Relaxed crystal structures

BaMgTe2O7 (Ama2), relaxed in HSE06+D3:
{"group": "Ama2", "cell": {"a": 5.527, "b": 15.008, "c": 7.242}, "sites": [["Ba", "4b", 0.25, 0.2086, 0], ["Mg", "4b", 0.25, 0.1187, 0.4864], ["Te", "4b", 0.25, 0.4216, 0.7381], ["Te", "4b", 0.25, 0.4275, 0.2559], ["O", "4a", 0, 0, 0.1255], ["O", "4b", 0.25, 0.3635, 0.4972], ["O", "4b", 0.25, 0.4854, 0.9651], ["O", "8c", 0.0059, 0.1436, 0.6887], ["O", "8c", 0.0057, 0.3431, 0.8087]]}

SrTe3O8 (P42/m), relaxed in HSE06+D3:
{"group": "P4_2/m", "cell": {"a": 6.774, "c": 6.711}, "sites": [["Sr", "2e", 0, 0, 0.25], ["Te", "2c", 0, 0.5, 0], ["Te", "4j", 0.4376, 0.2194, 0], ["O", "4j", 0.1189, 0.2449, 0], ["O", "4j", 0.3231, 0.9543, 0], ["O", "8k", 0.1869, 0.5889, 0.1949]]}

BaZnTe2O7 (Ama2), relaxed in HSE06+D3:
{"group": "Ama2", "cell": {"a": 5.519, "b": 15.146, "c": 7.254}, "sites": [["Ba", "4b", 0.25, 0.2101, 0], ["Zn", "4b", 0.25, 0.1164, 0.4846], ["Te", "4b", 0.25, 0.4217, 0.7382], ["Te", "4b", 0.25, 0.4276, 0.2555], ["O", "4a", 0, 0, 0.1295], ["O", "4b", 0.25, 0.365, 0.4981], ["O", "4b", 0.25, 0.4833, 0.9675], ["O", "8c", 0.0055, 0.1442, 0.6907], ["O", "8c", 0.0065, 0.3428, 0.8083]]}

Sm2O2Te (I4/mmm), relaxed in HSE06+D3:
{"group": "I4/mmm", "cell": {"a": 3.949, "c": 12.485}, "sites": [["Sm", "4e", 0, 0, 0.3407], ["O", "4d", 0, 0.5, 0.25], ["Te", "2a", 0, 0, 0]]}

TeO2 (Pbca), relaxed in HSE06+D3:
{"group": "Pbca", "cell": {"a": 5.353, "b": 5.575, "c": 12.058}, "sites": [["Te", "8c", 0.0213, 0.1225, 0.1178], ["O", "8c", 0.1392, 0.1685, 0.9714], ["O", "8c", 0.2174, 0.0834, 0.667]]}

Pb2TeO5 (C2/c), relaxed in HSE06+D3:
{"group": "C2/c", "cell": {"a": 12.974, "b": 5.683, "c": 7.479, "beta": 123.67}, "sites": [["Pb", "8f", 0.16, 0.4936, 0.0013], ["Te", "4a", 0, 0, 0], ["O", "4e", 0, 0.1251, 0.25], ["O", "8f", 0.0562, 0.2982, 0.6296], ["O", "8f", 0.1649, 0.1119, 0.129]]}

UTeO5 (Pbcm), relaxed in HSE06+D3:
{"group": "Pbcm", "cell": {"a": 5.3, "b": 10.123, "c": 7.762}, "sites": [["U", "4d", 0.033, 0.0151, 0.25], ["Te", "4c", 0.3722, 0.25, 0], ["O", "4d", 0.2373, 0.6151, 0.25], ["O", "4d", 0.2741, 0.2121, 0.25], ["O", "4d", 0.3073, 0.9147, 0.25], ["O", "8e", 0.1522, 0.104, 0.5243]]}

Te2O5 (P21), relaxed in HSE06+D3:
{"group": "P2_1", "cell": {"a": 5.347, "b": 4.675, "c": 7.883, "beta": 105.1}, "sites": [["Te", "2a", 0.1432, 0, 0.3832], ["Te", "2a", 0.2577, 0.3925, 0.0131], ["O", "2a", 0.0382, 0.657, 0.0992], ["O", "2a", 0.13, 0.3472, 0.4968], ["O", "2a", 0.1614, 0.5926, 0.7952], ["O", "2a", 0.3407, 0.2124, 0.2294], ["O", "2a", 0.4621, 0.1501, 0.906]]}
